Relaxed structures from a DFT study of TiBr adsorbed on Si-terminated TiSi(210) (axes b < c < a)

They can include metastable forms and reference structures, such as a clean host or a free molecule. Learned potentials proposed many of the starting structures, and made any amorphous part.

A slab (BrSi32Ti33, net moment 1.4 μB), relaxed in rev-vdW-DF2 with the first 36 atoms held:
66
Lattice="10.9641 0 0 -4.5495 8.8918 0 0 0 25" pbc="T T F"
Si -0.157 1.901 6
Si 4.657 3.206 6
Si -2.432 6.347 6
Si 2.382 7.652 6
Ti 2.087 3.151 6.142
Ti 6.984 4.295 6.142
Ti -0.188 7.597 6.142
Ti 4.709 8.741 6.142
Ti 1.447 0.019 6.636
Ti 6.344 1.162 6.636
Ti -0.828 4.465 6.636
Ti 4.069 5.608 6.636
Si 3.774 1.107 6.778
Si 8.588 2.413 6.778
Si 1.499 5.553 6.778
Si 6.313 6.859 6.778
Si 8.401 0.67 8.426
Si 2.251 1.975 8.426
Si 6.126 5.116 8.426
Si -0.024 6.421 8.426
Ti -0.319 1.92 8.568
Ti 4.578 3.064 8.568
Ti -2.594 6.366 8.568
Ti 2.303 7.51 8.568
Ti 7.73 3.234 9.062
Ti 1.663 4.377 9.062
Ti 5.455 7.68 9.062
Ti -0.612 8.823 9.062
Si 6.182 1.181 9.204
Si -0.907 4.322 9.204
Si 3.907 5.627 9.204
Si -3.182 8.768 9.204
Si -0.155 0.744 10.852
Si 3.72 3.885 10.852
Si -2.43 5.19 10.852
Si 1.445 8.331 10.852
Ti 8.239 0.66 11.035
Ti 5.955 5.165 11
Ti -0.106 6.267 11.043
Ti 2.173 1.825 11.052
Ti 5.316 1.983 11.513
Ti -0.743 3.137 11.531
Ti 3.047 6.442 11.507
Ti -3.021 7.6 11.505
Si 7.643 3.11 11.554
Si 1.512 4.343 11.634
Si -0.755 8.794 11.637
Si 5.359 7.566 11.693
Si 6.103 3.908 13.214
Ti -0.217 0.649 13.366
Ti 3.555 3.907 13.369
Ti -2.552 5.075 13.352
Ti 1.325 8.371 13.363
Si -0.968 7.18 13.521
Si 1.282 2.726 13.559
Si 3.921 8.338 13.557
Ti 7.845 1.894 13.707
Ti 2.963 0.845 13.791
Ti 0.644 5.262 13.782
Ti 5.634 6.269 13.951
Si 2.928 6.283 14.174
Si -3.194 7.679 14.16
Si 5.306 1.895 14.304
Si -1.017 3.2 14.257
Ti 7.046 3.901 15.457
Br 5.774 5.715 16.619

A slab (BrSi32Ti33, net moment 1.4 μB), relaxed in rev-vdW-DF2 with the first 36 atoms held:
66
Lattice="10.9641 0 0 -4.5495 8.8918 0 0 0 25" pbc="T T F"
Si -0.157 1.901 6
Si 4.657 3.206 6
Si -2.432 6.347 6
Si 2.382 7.652 6
Ti 2.087 3.151 6.142
Ti 6.984 4.295 6.142
Ti -0.188 7.597 6.142
Ti 4.709 8.741 6.142
Ti 1.447 0.019 6.636
Ti 6.344 1.162 6.636
Ti -0.828 4.465 6.636
Ti 4.069 5.608 6.636
Si 3.774 1.107 6.778
Si 8.588 2.413 6.778
Si 1.499 5.553 6.778
Si 6.313 6.859 6.778
Si 8.401 0.67 8.426
Si 2.251 1.975 8.426
Si 6.126 5.116 8.426
Si -0.024 6.421 8.426
Ti -0.319 1.92 8.568
Ti 4.578 3.064 8.568
Ti -2.594 6.366 8.568
Ti 2.303 7.51 8.568
Ti 7.73 3.234 9.062
Ti 1.663 4.377 9.062
Ti 5.455 7.68 9.062
Ti -0.612 8.823 9.062
Si 6.182 1.181 9.204
Si -0.907 4.322 9.204
Si 3.907 5.627 9.204
Si -3.182 8.768 9.204
Si -0.155 0.744 10.852
Si 3.72 3.885 10.852
Si -2.43 5.19 10.852
Si 1.445 8.331 10.852
Ti 8.225 0.691 11.038
Ti 2.172 1.827 11.043
Ti -0.101 6.266 11.032
Ti 5.959 5.13 11.059
Ti 5.321 1.999 11.526
Ti -0.735 3.148 11.511
Ti 3.055 6.452 11.543
Ti -3.026 7.585 11.504
Si 1.531 4.355 11.639
Si 5.363 7.575 11.621
Si -0.772 8.797 11.612
Si 7.633 3.12 11.672
Ti -0.198 0.642 13.348
Ti 1.287 8.333 13.261
Ti 3.604 3.933 13.378
Ti -2.485 5.087 13.356
Si 3.905 8.386 13.446
Si 1.338 2.729 13.532
Si -0.986 7.157 13.496
Si 6.193 3.915 13.552
Ti 2.958 0.812 13.784
Ti 0.683 5.292 13.787
Ti 5.601 6.358 13.777
Ti 7.914 1.917 13.948
Si 5.252 1.797 14.226
Si -0.88 3.236 14.173
Si -3.205 7.634 14.198
Si 2.977 6.335 14.301
Ti 2.256 8.719 15.517
Br 8.01 1.687 16.662

A slab (BrSi32Ti33, net moment 1.1 μB), relaxed in rev-vdW-DF2 with the first 36 atoms held:
66
Lattice="10.9641 0 0 -4.5495 8.8918 0 0 0 25" pbc="T T F"
Si -0.157 1.901 6
Si 4.657 3.206 6
Si -2.432 6.347 6
Si 2.382 7.652 6
Ti 2.087 3.151 6.142
Ti 6.984 4.295 6.142
Ti -0.188 7.597 6.142
Ti 4.709 8.741 6.142
Ti 1.447 0.019 6.636
Ti 6.344 1.162 6.636
Ti -0.828 4.465 6.636
Ti 4.069 5.608 6.636
Si 3.774 1.107 6.778
Si 8.588 2.413 6.778
Si 1.499 5.553 6.778
Si 6.313 6.859 6.778
Si 8.401 0.67 8.426
Si 2.251 1.975 8.426
Si 6.126 5.116 8.426
Si -0.024 6.421 8.426
Ti -0.319 1.92 8.568
Ti 4.578 3.064 8.568
Ti -2.594 6.366 8.568
Ti 2.303 7.51 8.568
Ti 7.73 3.234 9.062
Ti 1.663 4.377 9.062
Ti 5.455 7.68 9.062
Ti -0.612 8.823 9.062
Si 6.182 1.181 9.204
Si -0.907 4.322 9.204
Si 3.907 5.627 9.204
Si -3.182 8.768 9.204
Si -0.155 0.744 10.852
Si 3.72 3.885 10.852
Si -2.43 5.19 10.852
Si 1.445 8.331 10.852
Ti 8.233 0.693 11.04
Ti 2.15 1.841 11.027
Ti 5.953 5.138 11.036
Ti -0.078 6.255 10.99
Ti 5.333 2.017 11.493
Ti -0.734 3.134 11.513
Ti 3.039 6.44 11.514
Ti -3.033 7.6 11.495
Si 7.638 3.13 11.618
Si 5.338 7.576 11.627
Si -0.768 8.866 11.623
Si 1.526 4.339 11.662
Si -0.998 7.125 13.188
Ti -0.208 0.593 13.37
Ti 3.611 3.904 13.358
Ti -2.473 5.049 13.379
Ti 1.291 8.31 13.369
Si 6.192 3.903 13.5
Si 3.889 8.346 13.525
Si 1.351 2.676 13.57
Ti 7.886 1.902 13.764
Ti 0.629 5.287 13.798
Ti 5.547 6.313 13.759
Ti 2.993 0.697 13.967
Si 5.276 1.829 14.147
Si -0.909 3.167 14.216
Si 2.953 6.254 14.203
Si -3.225 7.543 14.183
Ti -1.184 6.779 15.549
Br 3.513 0.118 16.632

A slab (BrSi32Ti33, net moment 1.4 μB), relaxed in rev-vdW-DF2 with the first 36 atoms held:
66
Lattice="10.9641 0 0 -4.5495 8.8918 0 0 0 25" pbc="T T F"
Si -0.157 1.901 6
Si 4.657 3.206 6
Si -2.432 6.347 6
Si 2.382 7.652 6
Ti 2.087 3.151 6.142
Ti 6.984 4.295 6.142
Ti -0.188 7.597 6.142
Ti 4.709 8.741 6.142
Ti 1.447 0.019 6.636
Ti 6.344 1.162 6.636
Ti -0.828 4.465 6.636
Ti 4.069 5.608 6.636
Si 3.774 1.107 6.778
Si 8.588 2.413 6.778
Si 1.499 5.553 6.778
Si 6.313 6.859 6.778
Si 8.401 0.67 8.426
Si 2.251 1.975 8.426
Si 6.126 5.116 8.426
Si -0.024 6.421 8.426
Ti -0.319 1.92 8.568
Ti 4.578 3.064 8.568
Ti -2.594 6.366 8.568
Ti 2.303 7.51 8.568
Ti 7.73 3.234 9.062
Ti 1.663 4.377 9.062
Ti 5.455 7.68 9.062
Ti -0.612 8.823 9.062
Si 6.182 1.181 9.204
Si -0.907 4.322 9.204
Si 3.907 5.627 9.204
Si -3.182 8.768 9.204
Si -0.155 0.744 10.852
Si 3.72 3.885 10.852
Si -2.43 5.19 10.852
Si 1.445 8.331 10.852
Ti 8.235 0.667 11.029
Ti 5.956 5.163 10.993
Ti -0.104 6.264 11.047
Ti 2.175 1.82 11.051
Ti 5.315 1.978 11.511
Ti -0.737 3.138 11.518
Ti 3.042 6.443 11.509
Ti -3.025 7.596 11.509
Si 7.645 3.108 11.565
Si 1.516 4.343 11.634
Si -0.757 8.786 11.641
Si 5.353 7.577 11.658
Si 6.106 3.905 13.212
Ti -0.213 0.641 13.366
Ti 3.568 3.916 13.378
Ti -2.559 5.061 13.368
Ti 1.315 8.368 13.369
Si 1.294 2.722 13.544
Si -0.977 7.166 13.534
Si 3.911 8.355 13.542
Ti 7.844 1.917 13.74
Ti 2.955 0.828 13.796
Ti 0.657 5.26 13.788
Ti 5.618 6.294 13.805
Si -0.982 3.193 14.223
Si 2.958 6.285 14.191
Si -3.216 7.648 14.189
Si 5.287 1.899 14.297
Ti 6.951 3.838 15.542
Br 7.701 4.169 17.777
